Relaxed structures from a DFT study of a vacancy of Ti in free-standing monolayer TiS3

They can include metastable forms and reference structures, such as a clean host or a free molecule. Learned potentials proposed many of the starting structures, and made any amorphous part.

A slab (S144Ti47), relaxed in r2SCAN+rVV10:
191
Lattice="20.407 0 0 0 20.027 0 0 0 22" pbc="T T F"
S 10.211 1.485 8.04
S 13.618 1.495 8.021
S 17.044 1.489 8.03
S 0.02 3.521 8.008
S 13.598 3.529 8.047
S 10.193 16.484 8.042
S 13.582 16.458 8.026
S 16.998 16.477 8.001
S 3.431 18.535 8.024
S 10.187 18.519 8.046
S 13.567 18.493 8.003
S 16.961 18.514 7.984
S -0.001 18.557 8.009
S 0.027 1.488 8.081
S 3.401 1.493 8.065
S 6.803 1.486 8.053
S 3.429 3.527 8.066
S 6.818 3.521 8.06
S 10.206 3.519 8.051
S 17.004 3.521 8.055
S 3.388 6.498 8.078
S 6.79 6.49 8.075
S 10.199 6.486 8.07
S 13.61 6.486 8.075
S 17.01 6.493 8.076
S 20.403 6.489 8.096
S 3.396 8.533 8.088
S 6.797 8.525 8.077
S 10.202 8.52 8.073
S 13.607 8.519 8.079
S 17.001 8.527 8.089
S 20.402 8.523 8.079
S -0.002 11.497 8.106
S 3.38 11.503 8.097
S 6.783 11.49 8.08
S 10.193 11.481 8.07
S 13.608 11.472 8.079
S 17.016 11.49 8.088
S 3.377 13.538 8.1
S 6.786 13.525 8.077
S 10.196 13.515 8.068
S 13.607 13.506 8.067
S 17.011 13.523 8.096
S 20.399 13.531 8.1
S 0.035 16.524 8.076
S 3.425 16.498 8.072
S 6.806 16.494 8.059
S 6.804 18.53 8.059
Ti 11.906 2.497 9.542
Ti 15.312 2.494 9.527
Ti 11.887 17.495 9.537
Ti 15.272 17.485 9.502
Ti 18.665 17.546 9.481
Ti 1.756 17.595 9.535
Ti 1.703 2.508 9.575
Ti 5.109 2.501 9.563
Ti 8.508 2.497 9.552
Ti 18.752 2.523 9.556
Ti 1.695 7.509 9.589
Ti 5.094 7.506 9.58
Ti 8.497 7.502 9.572
Ti 11.902 7.499 9.572
Ti 15.308 7.498 9.583
Ti 18.704 7.507 9.587
Ti 1.687 12.518 9.609
Ti 5.09 12.516 9.586
Ti 8.493 12.504 9.571
Ti 11.898 12.496 9.567
Ti 15.304 12.501 9.581
Ti 18.706 12.509 9.601
Ti 5.118 17.524 9.567
Ti 8.502 17.508 9.555
S 15.219 19.993 10.334
S 11.895 15 10.447
S 15.302 15.005 10.447
S 1.83 20.017 10.421
S 8.538 20.015 10.436
S 11.91 20.01 10.421
S 18.627 19.989 10.354
S 1.706 5.007 10.458
S 5.102 5.003 10.465
S 8.502 5 10.458
S 11.903 4.996 10.455
S 15.308 4.986 10.458
S 18.694 5.002 10.455
S 1.69 10.017 10.49
S 5.091 10.013 10.479
S 8.495 10.006 10.469
S 11.901 10.001 10.47
S 15.308 10.002 10.481
S 18.704 10.011 10.489
S 5.091 15.019 10.47
S 8.496 15.007 10.456
S 18.721 15.047 10.483
S 1.667 15.068 10.504
S 5.154 20.017 10.452
S 0.002 2.546 11.299
S 3.415 2.5 11.336
S 6.819 2.498 11.324
S 10.216 2.492 11.316
S 13.613 2.483 11.304
S 17.013 2.455 11.313
S 6.799 7.505 11.342
S 10.201 7.5 11.338
S 13.602 7.495 11.342
S 6.796 12.513 11.345
S 10.198 12.504 11.335
S 13.598 12.505 11.338
S 3.406 17.533 11.336
S 6.809 17.51 11.332
S 10.209 17.505 11.317
S 13.603 17.502 11.294
S 16.987 17.514 11.273
S 20.372 17.529 11.272
S 3.396 7.505 11.351
S 17.006 7.491 11.357
S 20.399 7.5 11.357
S 3.391 12.529 11.36
S 17.005 12.522 11.358
S 20.395 12.524 11.381
Ti 16.875 19.989 12.039
S 20.223 19.6 12.114
Ti 3.418 0.028 12.242
Ti 3.393 4.982 12.236
Ti 6.797 4.993 12.229
Ti 10.2 4.992 12.223
Ti 13.604 4.984 12.22
Ti 17.009 4.96 12.233
Ti 20.404 4.96 12.217
Ti 3.395 10.005 12.25
Ti 6.797 10.006 12.24
Ti 10.197 10.001 12.235
Ti 13.6 9.999 12.239
Ti 3.401 15.042 12.245
Ti 6.803 15.019 12.231
Ti 10.199 15.009 12.22
Ti 13.595 15.011 12.212
Ti 16.995 15.038 12.227
Ti 6.822 20.009 12.206
Ti 10.213 20.013 12.202
Ti 13.593 20.013 12.181
Ti 17.002 9.997 12.252
Ti 20.402 9.997 12.26
Ti 20.396 14.998 12.29
S 18.71 19.527 13.544
S 1.558 19.093 13.626
S 5.274 1.022 13.723
S 8.59 1.005 13.705
S 11.976 1 13.704
S 15.422 0.989 13.669
S 1.677 3.929 13.708
S 18.697 3.856 13.659
S 5.086 3.978 13.741
S 8.492 3.974 13.726
S 11.89 3.967 13.717
S 15.284 3.957 13.731
S 1.704 5.97 13.737
S 5.109 6.013 13.724
S 8.512 6.008 13.726
S 11.914 6 13.725
S 15.311 5.991 13.719
S 1.698 8.976 13.748
S 5.099 8.993 13.749
S 8.498 8.986 13.736
S 11.895 8.982 13.735
S 15.294 8.981 13.746
S 18.698 8.968 13.744
S 5.1 11.028 13.74
S 8.501 11.021 13.737
S 11.899 11.017 13.737
S 15.298 11.016 13.745
S 5.095 14.019 13.742
S 8.499 13.998 13.727
S 11.898 13.996 13.718
S 15.289 14.005 13.712
S 8.512 16.033 13.725
S 11.905 16.03 13.715
S 15.294 16.039 13.723
S 5.115 16.054 13.729
S 18.688 16.11 13.718
S 8.501 19.001 13.72
S 11.901 18.994 13.695
S 15.298 18.985 13.659
S 18.706 5.893 13.786
S 1.698 11.012 13.762
S 18.699 11.005 13.764
S 1.705 14.014 13.756
S 18.668 14.066 13.785
S 1.699 16.051 13.772
S 5.069 19.031 13.764
S 2.085 0.958 14.016

A slab (S144Ti47), relaxed in HSE06:
191
Lattice="20.373 0 0 0 20.0266 0 0 0 22" pbc="T T F"
S 13.595 1.503 8.037
S 17.014 1.502 8.043
S 0.024 3.522 8.005
S 13.562 16.461 8.044
S 16.978 16.485 8.023
S 3.432 18.536 8.045
S 13.547 18.486 8.022
S 16.931 18.512 8.004
S -0.002 18.564 8.029
S 0.026 1.498 8.1
S 3.397 1.506 8.077
S 6.796 1.494 8.069
S 10.195 1.492 8.058
S 3.434 3.531 8.075
S 6.813 3.519 8.074
S 10.193 3.517 8.068
S 13.576 3.527 8.062
S 16.973 3.526 8.064
S -0.001 6.498 8.108
S 3.388 6.51 8.088
S 6.783 6.498 8.09
S 10.185 6.494 8.086
S 13.589 6.494 8.09
S 16.982 6.506 8.085
S 3.397 8.535 8.1
S 6.792 8.523 8.092
S 10.188 8.518 8.09
S 13.585 8.518 8.094
S 16.972 8.53 8.102
S 20.371 8.522 8.086
S 0.001 11.505 8.127
S 3.375 11.513 8.115
S 6.773 11.498 8.098
S 10.178 11.487 8.088
S 13.588 11.479 8.097
S 16.992 11.5 8.105
S 3.375 13.538 8.121
S 6.778 13.522 8.096
S 10.182 13.512 8.087
S 13.585 13.503 8.085
S 16.984 13.524 8.116
S 20.367 13.53 8.118
S 0.036 16.542 8.123
S 3.414 16.508 8.095
S 6.793 16.5 8.077
S 10.177 16.489 8.06
S 6.798 18.526 8.079
S 10.174 18.515 8.066
Ti 11.889 2.499 9.545
Ti 15.289 2.499 9.526
Ti 18.724 2.541 9.549
Ti 11.869 17.493 9.542
Ti 15.248 17.483 9.508
Ti 1.761 17.617 9.544
Ti 18.629 17.564 9.492
Ti 1.705 2.524 9.568
Ti 5.103 2.506 9.562
Ti 8.496 2.5 9.555
Ti 1.697 7.514 9.584
Ti 5.089 7.51 9.58
Ti 8.486 7.505 9.575
Ti 11.885 7.501 9.574
Ti 15.285 7.502 9.582
Ti 18.675 7.512 9.582
Ti 1.687 12.522 9.614
Ti 5.084 12.518 9.591
Ti 8.481 12.505 9.576
Ti 11.88 12.497 9.572
Ti 15.281 12.503 9.584
Ti 18.677 12.513 9.606
Ti 5.113 17.526 9.573
Ti 8.49 17.508 9.561
S 15.19 19.992 10.337
S 18.662 5.014 10.447
S 1.839 20.021 10.42
S 8.525 20.015 10.442
S 11.892 20.01 10.427
S 18.59 19.985 10.363
S 1.711 5.019 10.451
S 5.098 5.006 10.465
S 8.492 5.003 10.461
S 11.886 4.998 10.458
S 15.284 4.989 10.458
S 1.691 10.021 10.491
S 5.086 10.015 10.482
S 8.484 10.008 10.474
S 11.884 10.003 10.474
S 15.284 10.005 10.483
S 18.675 10.015 10.491
S 5.084 15.021 10.477
S 8.484 15.008 10.462
S 11.877 15.001 10.453
S 15.279 15.006 10.454
S 1.662 15.071 10.519
S 18.696 15.051 10.498
S 5.152 20.018 10.456
S 3.41 2.504 11.321
S 6.808 2.5 11.314
S 10.201 2.494 11.308
S 13.594 2.484 11.294
S 16.991 2.458 11.297
S 0.003 2.572 11.278
S 3.394 7.51 11.339
S 6.791 7.507 11.333
S 10.187 7.502 11.329
S 13.583 7.497 11.332
S 16.98 7.496 11.343
S 20.369 7.506 11.34
S 6.788 12.515 11.339
S 10.184 12.506 11.329
S 13.578 12.507 11.332
S 3.404 17.533 11.332
S 6.801 17.51 11.326
S 10.193 17.506 11.311
S 13.581 17.502 11.288
S 16.958 17.511 11.267
S 20.339 17.553 11.292
S 3.389 12.53 11.354
S 16.977 12.522 11.351
S 20.364 12.521 11.377
Ti 16.853 19.981 12.016
S 20.195 19.551 12.15
Ti 3.411 0.02 12.225
Ti 0.001 4.963 12.195
Ti 3.391 4.983 12.223
Ti 6.789 4.995 12.22
Ti 10.186 4.995 12.215
Ti 13.586 4.986 12.212
Ti 16.986 4.964 12.221
Ti 3.393 10.003 12.242
Ti 6.788 10.006 12.233
Ti 10.183 10.003 12.228
Ti 13.58 10 12.232
Ti 16.976 9.995 12.243
Ti 3.397 15.038 12.241
Ti 6.793 15.02 12.226
Ti 10.183 15.01 12.215
Ti 13.573 15.012 12.207
Ti 16.969 15.029 12.225
Ti 6.812 20.01 12.2
Ti 10.198 20.015 12.196
Ti 13.57 20.016 12.175
Ti 20.371 9.992 12.25
Ti 20.364 14.974 12.296
S 18.678 19.459 13.546
S 15.405 0.985 13.636
S 18.673 3.867 13.628
S 15.28 18.99 13.63
S 1.531 19.074 13.607
S 5.253 1.02 13.692
S 8.569 1.003 13.683
S 11.953 0.999 13.684
S 1.677 3.928 13.669
S 5.083 3.984 13.717
S 8.484 3.981 13.703
S 11.877 3.973 13.695
S 15.266 3.962 13.706
S 1.702 5.959 13.714
S 5.101 6.009 13.698
S 8.499 6.005 13.704
S 11.896 5.998 13.702
S 15.289 5.987 13.696
S 1.698 8.973 13.721
S 5.094 8.997 13.728
S 8.487 8.991 13.715
S 11.878 8.987 13.714
S 15.271 8.985 13.723
S 18.669 8.966 13.718
S 1.697 10.998 13.743
S 5.094 11.022 13.719
S 8.489 11.016 13.717
S 11.883 11.013 13.717
S 15.276 11.01 13.723
S 18.672 10.993 13.744
S 1.712 14.002 13.743
S 5.093 14.023 13.725
S 8.488 14.004 13.708
S 11.88 14.002 13.699
S 15.262 14.008 13.696
S 5.104 16.049 13.71
S 8.497 16.029 13.706
S 11.886 16.027 13.697
S 15.271 16.033 13.705
S 18.659 16.079 13.712
S 5.064 19.037 13.744
S 8.496 19.008 13.7
S 11.89 19.002 13.674
S 18.679 5.894 13.755
S 18.633 14.045 13.768
S 1.693 16.03 13.762
S 2.087 0.925 13.996

A slab (S144Ti47, charge +2), relaxed in HSE06:
191
Lattice="20.373 0 0 0 20.0266 0 0 0 22" pbc="T T F"
S 20.349 3.59 7.836
S 6.784 1.536 7.931
S 3.432 3.555 7.935
S 3.348 1.532 7.96
S 10.19 1.497 7.99
S 13.58 1.496 8.013
S 16.975 1.516 8.011
S 20.348 1.569 7.995
S 10.199 3.521 7.994
S 13.559 3.519 8.02
S 16.911 3.539 7.965
S 6.82 3.557 7.974
S 0.01 6.522 8.014
S 3.409 6.527 7.982
S 6.809 6.509 7.994
S 10.208 6.502 8.009
S 13.599 6.508 8.012
S 16.987 6.531 7.994
S 0.009 8.543 7.969
S 3.431 8.548 7.994
S 6.819 8.531 8.006
S 10.205 8.524 8.014
S 13.584 8.53 8.017
S 16.965 8.553 8.007
S 0.009 11.483 8.044
S 3.414 11.492 8.001
S 6.819 11.474 8.022
S 10.22 11.494 8.024
S 13.611 11.508 8.037
S 16.997 11.523 8.03
S 0.027 13.504 8.019
S 3.427 13.513 8.037
S 6.82 13.496 8.012
S 10.215 13.516 8.029
S 13.607 13.53 8.037
S 6.8 16.434 7.999
S 3.383 16.482 7.973
S 10.209 16.489 8.01
S 16.962 16.532 8.032
S 0.036 18.486 8.033
S 3.428 18.508 8.033
S 6.812 18.457 7.967
S 10.206 18.513 8.02
S 13.584 18.532 8.044
S 17.002 13.545 8.057
S 13.586 16.508 8.051
S 20.334 16.466 8.138
S 16.952 18.558 8.052
Ti 5.102 2.544 9.423
Ti 18.671 2.617 9.435
Ti 1.646 2.675 9.419
Ti 8.494 2.521 9.457
Ti 11.877 2.508 9.498
Ti 15.264 2.517 9.494
Ti 1.717 7.543 9.465
Ti 5.113 7.517 9.478
Ti 8.509 7.51 9.49
Ti 11.899 7.511 9.501
Ti 15.287 7.523 9.496
Ti 18.676 7.543 9.474
Ti 1.726 12.483 9.504
Ti 5.124 12.483 9.5
Ti 8.518 12.493 9.504
Ti 11.908 12.509 9.518
Ti 15.297 12.519 9.526
Ti 18.693 12.506 9.523
Ti 1.761 17.43 9.493
Ti 5.142 17.452 9.473
Ti 8.512 17.476 9.479
Ti 11.886 17.513 9.524
Ti 15.253 17.529 9.535
Ti 18.61 17.57 9.511
S 5.215 20.003 10.204
S 1.735 5.066 10.332
S 18.65 5.062 10.34
S 1.741 19.996 10.317
S 8.447 20.011 10.329
S 15.215 0.005 10.448
S 5.107 4.997 10.362
S 8.504 5.002 10.378
S 11.891 4.998 10.395
S 15.277 5.002 10.388
S 1.72 10.01 10.397
S 5.116 10 10.398
S 8.512 10.004 10.403
S 11.904 10.013 10.409
S 15.294 10.02 10.41
S 18.685 10.021 10.404
S 1.74 14.964 10.421
S 5.116 14.995 10.402
S 8.515 15.003 10.398
S 11.905 15.026 10.418
S 15.299 15.035 10.434
S 11.85 20.023 10.398
S 18.782 19.994 10.373
S 18.698 15.022 10.451
S 20.369 2.708 11.118
S 3.386 2.482 11.194
S 6.785 2.491 11.208
S 10.163 2.492 11.238
S 16.99 2.509 11.22
S 0.014 7.523 11.229
S 3.412 7.502 11.238
S 6.805 7.497 11.245
S 6.796 17.501 11.241
S 13.566 2.493 11.275
S 10.2 7.502 11.258
S 13.596 7.507 11.262
S 16.989 7.516 11.253
S 0.026 12.489 11.279
S 3.427 12.488 11.266
S 6.816 12.502 11.263
S 10.207 12.512 11.273
S 13.601 12.525 11.286
S 16.996 12.523 11.29
S 0.042 17.281 11.298
S 3.396 17.497 11.278
S 10.171 17.517 11.262
S 13.577 17.544 11.314
S 16.979 17.537 11.288
Ti 17.128 0.011 11.859
Ti 3.69 19.973 11.861
Ti 0.013 5.033 12.082
Ti 3.408 4.999 12.126
Ti 6.802 5.002 12.13
Ti 10.196 5.006 12.15
Ti 16.994 5.02 12.136
Ti 6.842 20.019 12.103
Ti 10.136 20.018 12.107
Ti 13.487 0.018 12.21
Ti 13.593 5.005 12.157
Ti 0.017 9.982 12.161
Ti 3.418 9.98 12.161
Ti 6.813 9.992 12.161
Ti 10.206 10.002 12.168
Ti 13.598 10.007 12.172
Ti 16.99 10 12.171
Ti 0.037 14.894 12.226
Ti 3.438 14.949 12.185
Ti 6.822 14.987 12.158
Ti 10.203 15.004 12.17
Ti 13.587 15.019 12.186
Ti 16.988 14.993 12.198
S 1.25 0.205 12.287
S 0.275 18.497 12.92
S 4.98 0.999 13.53
S 1.706 3.904 13.51
S 18.729 3.945 13.534
S 8.396 1.009 13.61
S 11.668 1.018 13.64
S 5.109 3.981 13.613
S 8.504 3.986 13.621
S 11.912 3.994 13.645
S 15.336 3.982 13.611
S 5.096 6.003 13.607
S 8.48 6.008 13.627
S 11.877 6.016 13.635
S 15.279 6.004 13.641
S 18.684 5.967 13.649
S 1.72 8.932 13.607
S 5.119 8.973 13.644
S 8.511 8.983 13.646
S 18.696 8.965 13.635
S 5.109 10.995 13.644
S 8.5 11.006 13.65
S 15.296 11.021 13.648
S 8.516 13.99 13.65
S 8.498 16.013 13.648
S 15.293 16.065 13.63
S 5.05 18.997 13.558
S 8.464 19.01 13.613
S 1.709 5.926 13.659
S 11.904 8.992 13.653
S 15.298 8.998 13.661
S 1.715 10.954 13.676
S 11.897 11.015 13.656
S 18.695 10.988 13.658
S 1.781 13.909 13.675
S 5.151 13.968 13.655
S 11.899 14.004 13.664
S 15.296 14.041 13.714
S 18.698 13.974 13.713
S 1.721 15.936 13.694
S 5.116 15.991 13.656
S 11.889 16.028 13.663
S 18.689 15.999 13.685
S 11.803 19.034 13.681
S 17.693 0.945 13.975
S 14.732 1.045 14
S 17.339 19.045 14.057
S 14.919 19.122 14.164

A slab (S144Ti47, charge +1, net moment 1 μB), relaxed in HSE06:
191
Lattice="20.373 0 0 0 20.0266 0 0 0 22" pbc="T T F"
S 20.346 3.589 7.845
S 6.777 1.535 7.918
S 3.412 3.548 7.93
S 3.43 16.487 7.889
S 3.401 18.508 7.946
S 6.78 18.457 7.94
S 3.343 1.524 7.96
S 10.183 1.496 7.976
S 13.573 1.494 7.998
S 16.969 1.511 7.996
S 20.348 1.567 7.981
S 10.188 3.521 7.98
S 13.552 3.518 8.006
S 16.909 3.535 7.951
S 6.805 3.557 7.962
S 0.003 6.522 8.004
S 3.4 6.523 7.979
S 6.799 6.508 7.988
S 10.197 6.502 7.999
S 13.589 6.507 8.002
S 16.979 6.526 7.988
S 0.001 8.544 7.97
S 3.418 8.546 7.991
S 6.807 8.531 8
S 10.194 8.525 8.005
S 13.576 8.53 8.006
S 16.959 8.55 7.998
S 0.004 11.489 8.028
S 3.406 11.493 7.997
S 6.806 11.475 8.015
S 10.208 11.495 8.011
S 13.601 11.508 8.022
S 16.99 11.518 8.021
S 0.022 13.512 8.03
S 3.406 13.515 8.038
S 6.8 13.498 8
S 10.201 13.519 8.013
S 13.598 13.531 8.019
S 16.999 13.541 8.038
S 6.809 16.438 7.992
S 10.208 16.492 7.991
S 13.579 16.509 8.029
S 16.941 16.523 8.004
S 20.308 16.476 7.989
S -0.001 18.496 7.968
S 10.189 18.515 7.994
S 13.575 18.533 8.017
S 16.945 18.547 8.013
Ti 5.089 2.541 9.415
Ti 8.481 2.518 9.443
Ti 18.669 2.604 9.424
Ti 1.642 2.653 9.426
Ti 5.065 17.463 9.442
Ti 18.654 17.559 9.447
Ti 11.869 2.505 9.483
Ti 15.261 2.513 9.479
Ti 1.708 7.538 9.465
Ti 5.102 7.515 9.476
Ti 8.497 7.509 9.483
Ti 11.889 7.511 9.492
Ti 15.279 7.521 9.487
Ti 18.669 7.539 9.47
Ti 1.716 12.484 9.507
Ti 5.107 12.488 9.495
Ti 8.502 12.498 9.492
Ti 11.897 12.513 9.502
Ti 15.291 12.522 9.509
Ti 18.69 12.507 9.513
Ti 1.744 17.408 9.464
Ti 8.48 17.483 9.457
Ti 11.875 17.517 9.5
Ti 15.26 17.531 9.508
S 5.197 20.019 10.185
S 1.725 5.06 10.329
S 18.643 5.06 10.331
S 1.728 20.023 10.317
S 8.436 20.018 10.308
S 18.786 20.003 10.327
S 11.846 0.002 10.377
S 15.215 0.009 10.429
S 5.099 5 10.355
S 8.494 5.003 10.367
S 11.883 4.998 10.382
S 15.269 5.002 10.375
S 1.71 10.002 10.393
S 5.105 9.995 10.393
S 8.501 10.003 10.393
S 11.894 10.012 10.395
S 15.285 10.018 10.397
S 18.677 10.016 10.395
S 1.727 14.94 10.412
S 5.092 14.987 10.387
S 8.5 14.999 10.38
S 11.895 15.023 10.397
S 15.291 15.031 10.409
S 18.702 15.016 10.421
S 20.354 2.703 11.12
S 3.384 2.492 11.19
S 6.777 2.492 11.195
S 10.155 2.493 11.221
S 16.981 2.506 11.204
S 0.004 7.518 11.225
S 3.402 7.498 11.235
S 6.797 7.496 11.239
S 10.191 7.501 11.247
S 16.978 7.514 11.244
S 6.801 17.503 11.208
S 10.17 17.517 11.234
S 16.979 17.537 11.242
S 13.559 2.493 11.257
S 13.587 7.507 11.25
S 0.013 12.477 11.276
S 3.418 12.476 11.267
S 6.806 12.499 11.252
S 10.197 12.511 11.256
S 13.593 12.524 11.267
S 16.987 12.522 11.273
S 0.014 17.283 11.267
S 3.429 17.496 11.27
S 13.569 17.545 11.284
Ti 3.682 19.928 11.849
Ti 17.144 20.019 11.818
Ti 0.003 5.026 12.074
Ti 3.399 4.99 12.118
Ti 6.792 4.996 12.118
Ti 10.187 5.002 12.134
Ti 13.585 5.001 12.141
Ti 16.986 5.015 12.121
Ti 6.805 14.994 12.134
Ti 10.191 15.01 12.145
Ti 6.828 20.006 12.08
Ti 10.125 20.011 12.082
Ti 13.481 0.015 12.188
Ti 0.007 9.981 12.153
Ti 3.408 9.979 12.155
Ti 6.802 9.993 12.15
Ti 10.196 10.004 12.152
Ti 13.589 10.011 12.155
Ti 16.981 10.001 12.156
Ti 0.031 14.898 12.202
Ti 3.424 14.95 12.171
Ti 13.582 15.027 12.159
Ti 16.99 15.002 12.164
S 1.26 0.193 12.295
S 0.204 18.52 12.89
S 4.972 0.981 13.512
S 1.695 3.897 13.504
S 18.717 3.939 13.524
S 5.063 18.978 13.549
S 8.387 1.001 13.586
S 11.655 1.015 13.614
S 5.102 3.973 13.605
S 8.496 3.98 13.609
S 11.903 3.99 13.631
S 15.325 3.977 13.597
S 5.09 5.996 13.6
S 8.474 6.004 13.615
S 11.87 6.014 13.619
S 15.269 6.001 13.626
S 18.671 5.963 13.641
S 1.708 8.935 13.608
S 5.111 8.969 13.636
S 8.504 8.985 13.635
S 11.895 8.995 13.639
S 15.286 9.002 13.65
S 18.682 8.962 13.623
S 5.1 10.992 13.64
S 8.492 11.009 13.638
S 11.888 11.019 13.64
S 15.285 11.027 13.631
S 5.149 13.966 13.639
S 8.51 13.995 13.628
S 11.893 14.01 13.638
S 5.101 15.989 13.642
S 8.484 16.019 13.624
S 11.881 16.034 13.638
S 15.29 16.078 13.592
S 8.461 19.002 13.588
S 1.702 5.921 13.653
S 1.704 10.959 13.664
S 18.682 10.986 13.652
S 1.77 13.929 13.682
S 18.683 13.975 13.685
S 15.29 14.055 13.689
S 1.703 15.957 13.658
S 18.676 16 13.664
S 11.799 19.032 13.658
S 17.693 0.924 13.945
S 14.706 1.042 13.989
S 17.306 19.026 14.03
S 14.907 19.119 14.155

A slab (S144Ti47), relaxed in HSE06:
191
Lattice="20.373 0 0 0 20.0266 0 0 0 22" pbc="T T F"
S 6.779 1.502 8.024
S 10.197 1.488 8.039
S 13.597 1.49 8.041
S 0.004 3.55 8.029
S 10.194 3.513 8.045
S 16.97 3.518 8.042
S 0.006 8.523 8.047
S 3.414 8.512 8.04
S 0.012 11.483 8.029
S 3.422 11.478 8.047
S 6.809 11.49 8.049
S 16.976 11.478 8.045
S 3.41 13.503 8.042
S 10.2 13.513 8.049
S 13.594 13.511 8.049
S 16.988 13.503 8.043
S 0.012 16.467 7.961
S 3.42 16.492 8.049
S 6.804 16.493 8.038
S 10.195 16.494 8.039
S 13.575 16.494 8.04
S 16.957 16.488 8.012
S 6.784 18.518 8.038
S 10.191 18.519 8.034
S 13.587 18.519 8.032
S 16.995 18.514 8.045
S 0.01 1.528 8.138
S 3.335 1.472 8.137
S 17.014 1.494 8.087
S 3.395 3.494 8.053
S 6.799 3.527 8.051
S 13.577 3.515 8.053
S 0.011 6.499 8.069
S 3.404 6.487 8.069
S 6.8 6.496 8.051
S 10.199 6.489 8.056
S 13.594 6.489 8.059
S 16.988 6.494 8.061
S 6.806 8.521 8.059
S 10.199 8.514 8.057
S 13.589 8.514 8.06
S 16.977 8.518 8.055
S 10.199 11.489 8.053
S 13.587 11.487 8.052
S 0.013 13.508 8.061
S 6.804 13.515 8.052
S 0.018 18.489 8.096
S 3.368 18.518 8.081
Ti 5.093 2.516 9.535
Ti 8.489 2.503 9.522
Ti 11.89 2.497 9.534
Ti 15.287 2.504 9.528
Ti 1.712 7.521 9.541
Ti 5.104 7.508 9.543
Ti 8.499 7.503 9.541
Ti 11.895 7.501 9.545
Ti 15.289 7.503 9.547
Ti 18.681 7.517 9.544
Ti 1.717 12.484 9.527
Ti 5.108 12.5 9.538
Ti 8.502 12.503 9.537
Ti 11.896 12.503 9.539
Ti 15.289 12.498 9.535
Ti 18.681 12.486 9.527
Ti 18.687 17.445 9.51
Ti 5.102 17.503 9.532
Ti 8.493 17.506 9.519
Ti 11.888 17.509 9.526
Ti 15.282 17.504 9.514
Ti 1.657 2.603 9.627
Ti 18.696 2.561 9.569
Ti 1.682 17.404 9.56
S 1.723 5.044 10.442
S 5.104 5.012 10.439
S 8.499 5.001 10.432
S 11.893 4.994 10.436
S 15.284 5.001 10.441
S 18.664 5.041 10.437
S 1.713 10.004 10.431
S 5.108 10.007 10.436
S 8.502 10.004 10.438
S 11.895 10.003 10.439
S 15.286 10.003 10.439
S 18.681 10.005 10.434
S 1.736 14.959 10.412
S 5.112 15.003 10.429
S 8.503 15.005 10.425
S 11.895 15.011 10.426
S 15.284 15.005 10.421
S 18.664 14.963 10.401
S 5.15 20.019 10.41
S 8.496 20.016 10.394
S 11.89 20.014 10.414
S 15.248 20.014 10.434
S 18.768 20.01 10.424
S 1.719 20.023 10.52
S 20.357 17.314 11.228
S 3.437 2.526 11.308
S 6.805 2.498 11.286
S 10.188 2.493 11.28
S 13.585 2.481 11.3
S 16.96 2.501 11.293
S 20.361 2.649 11.319
S 0.01 7.525 11.296
S 3.409 7.517 11.301
S 6.804 7.504 11.299
S 10.197 7.5 11.299
S 13.59 7.499 11.304
S 16.983 7.509 11.308
S 0.013 12.491 11.283
S 3.409 12.502 11.294
S 6.806 12.505 11.294
S 10.199 12.507 11.295
S 13.593 12.507 11.295
S 16.986 12.5 11.293
S 3.42 17.494 11.304
S 6.806 17.506 11.284
S 10.19 17.512 11.277
S 13.586 17.52 11.288
S 16.973 17.498 11.264
Ti 17.136 20.01 11.897
Ti 10.166 20.015 12.14
Ti 0.013 5.025 12.19
Ti 3.405 5.008 12.213
Ti 6.798 5.001 12.19
Ti 10.192 4.996 12.189
Ti 13.589 4.995 12.193
Ti 16.992 5.012 12.202
Ti 0.013 10.009 12.189
Ti 3.408 10.009 12.193
Ti 6.803 10.005 12.194
Ti 10.197 10.004 12.194
Ti 13.592 10.004 12.196
Ti 16.988 10.006 12.195
Ti 0.016 14.979 12.154
Ti 3.412 15.011 12.193
Ti 6.805 15.005 12.184
Ti 10.199 15.01 12.182
Ti 13.596 15.012 12.18
Ti 16.994 14.996 12.174
Ti 3.52 20.001 12.201
Ti 6.817 20.002 12.165
Ti 13.544 20.015 12.181
S 1.135 19.622 12.507
S 8.543 0.999 13.642
S 18.699 3.965 13.647
S 15.319 16.04 13.637
S 18.715 16.049 13.611
S 1.707 16.094 13.594
S 1.985 0.99 13.697
S 5.241 0.982 13.697
S 11.867 0.996 13.671
S 1.7 3.991 13.685
S 5.104 3.988 13.684
S 8.495 3.985 13.679
S 11.893 3.982 13.681
S 15.296 3.963 13.651
S 1.718 6.03 13.679
S 5.119 6.013 13.69
S 8.503 6.01 13.674
S 11.887 6.007 13.675
S 15.274 5.988 13.708
S 18.671 5.992 13.72
S 1.708 9.019 13.698
S 5.105 8.992 13.676
S 8.5 8.993 13.682
S 11.894 8.993 13.683
S 15.289 8.993 13.681
S 18.687 8.996 13.675
S 1.709 11.045 13.652
S 5.107 11.017 13.684
S 8.502 11.018 13.679
S 11.895 11.018 13.681
S 15.29 11.018 13.682
S 18.689 11.022 13.676
S 5.109 13.991 13.668
S 8.501 13.998 13.672
S 11.89 14.001 13.667
S 15.278 14.016 13.683
S 18.672 14.023 13.691
S 1.712 14.067 13.724
S 5.119 16.015 13.68
S 8.511 16.023 13.668
S 11.911 16.025 13.67
S 5.081 18.989 13.718
S 8.479 19.004 13.661
S 11.812 19.009 13.667
S 15.002 0.955 14.039
S 17.63 0.967 14.032
S 14.932 19.024 13.989
S 17.739 19.044 14.009
